Relaxed structures: Cu(001) on HfC(001) (rock salt structure)

The metal film is strained to fit the substrate, and the learned potential PET-MAD placed it. DFT then relaxed the substrate's upper half and the film's two nearest planes, with the rest of the film rigid.

The substrate's slab alone (32 C and 32 Hf atoms), relaxed in r2SCAN+rVV10:
64
Lattice="6.5481 6.5481 0 -6.5481 6.5481 0 0 0 25.4684" pbc="T T F"
C -1.637 1.636 5.5
C 1.637 1.636 5.5
C -4.911 4.911 5.5
C -1.637 4.911 5.5
C 1.637 4.911 5.5
C 4.911 4.911 5.5
C -1.637 8.185 5.5
C 1.637 8.185 5.5
Hf 0 0 5.581
Hf -3.274 3.274 5.581
Hf 0 3.274 5.581
Hf 3.274 3.274 5.581
Hf -3.274 6.548 5.581
Hf 0 6.548 5.581
Hf 3.274 6.548 5.581
Hf 0 9.822 5.581
C 0 0 7.819
Hf -1.637 1.637 7.819
Hf 1.637 1.637 7.819
C -3.274 3.274 7.819
C 0 3.274 7.819
C 3.274 3.274 7.819
Hf -4.911 4.911 7.819
Hf -1.637 4.911 7.819
Hf 1.637 4.911 7.819
Hf 4.911 4.911 7.819
C -3.274 6.548 7.819
C 0 6.548 7.819
C 3.274 6.548 7.819
Hf -1.637 8.185 7.819
Hf 1.637 8.185 7.819
C 0 9.822 7.819
Hf 0 0 10.11
C -1.637 1.637 10.132
C 1.637 1.637 10.132
Hf -3.274 3.274 10.11
Hf 0 3.274 10.11
Hf 3.274 3.274 10.11
C -4.911 4.911 10.132
C -1.637 4.911 10.132
C 1.637 4.911 10.132
C 4.911 4.911 10.132
Hf -3.274 6.548 10.11
Hf 0 6.548 10.11
Hf 3.274 6.548 10.11
C -1.637 8.185 10.132
C 1.637 8.185 10.132
Hf 0 9.822 10.11
C 0 0 12.432
Hf -1.637 1.637 12.36
Hf 1.637 1.637 12.36
C -3.274 3.274 12.432
C 0 3.274 12.432
C 3.274 3.274 12.432
Hf -4.911 4.911 12.36
Hf -1.637 4.911 12.36
Hf 1.637 4.911 12.36
Hf 4.911 4.911 12.36
C -3.274 6.548 12.432
C 0 6.548 12.432
C 3.274 6.548 12.432
Hf -1.637 8.185 12.36
Hf 1.637 8.185 12.36
C 0 9.822 12.432

The strained film alone (52 Cu atoms), relaxed in r2SCAN+rVV10:
52
Lattice="6.5481 6.5481 0 -6.5481 6.5481 0 0 0 25.4684" pbc="T T F"
Cu -0.147 2.234 14.802
Cu 2.371 2.738 14.802
Cu -3.17 4.249 14.802
Cu -0.651 4.753 14.802
Cu 1.867 5.257 14.802
Cu 4.386 5.76 14.802
Cu -6.192 6.264 14.802
Cu -3.673 6.768 14.802
Cu -1.155 7.271 14.802
Cu 1.364 7.775 14.802
Cu 3.882 8.279 14.802
Cu -1.659 9.79 14.802
Cu 0.86 10.294 14.802
Cu -1.658 3.242 16.493
Cu 0.86 3.745 16.493
Cu 3.379 4.249 16.493
Cu -4.681 5.256 16.493
Cu -2.162 5.76 16.493
Cu 0.356 6.264 16.493
Cu 2.875 6.767 16.493
Cu 5.394 7.271 16.493
Cu -5.184 7.775 16.493
Cu -2.666 8.279 16.493
Cu -0.147 8.782 16.493
Cu 2.371 9.286 16.493
Cu -0.651 11.301 16.493
Cu -0.148 2.236 18.269
Cu 2.371 2.739 18.269
Cu -3.17 4.25 18.269
Cu -0.651 4.754 18.269
Cu 1.867 5.258 18.269
Cu 4.386 5.762 18.269
Cu -6.192 6.265 18.269
Cu -3.674 6.769 18.269
Cu -1.155 7.273 18.269
Cu 1.363 7.776 18.269
Cu 3.882 8.28 18.269
Cu -1.659 9.791 18.269
Cu 0.86 10.295 18.269
Cu -1.659 3.243 20.05
Cu 0.86 3.747 20.05
Cu 3.378 4.25 20.05
Cu -4.681 5.258 20.05
Cu -2.163 5.762 20.05
Cu 0.356 6.265 20.05
Cu 2.874 6.769 20.05
Cu 5.393 7.273 20.05
Cu -5.185 7.776 20.05
Cu -2.666 8.28 20.05
Cu -0.148 8.784 20.05
Cu 2.371 9.287 20.05
Cu -0.651 11.302 20.05
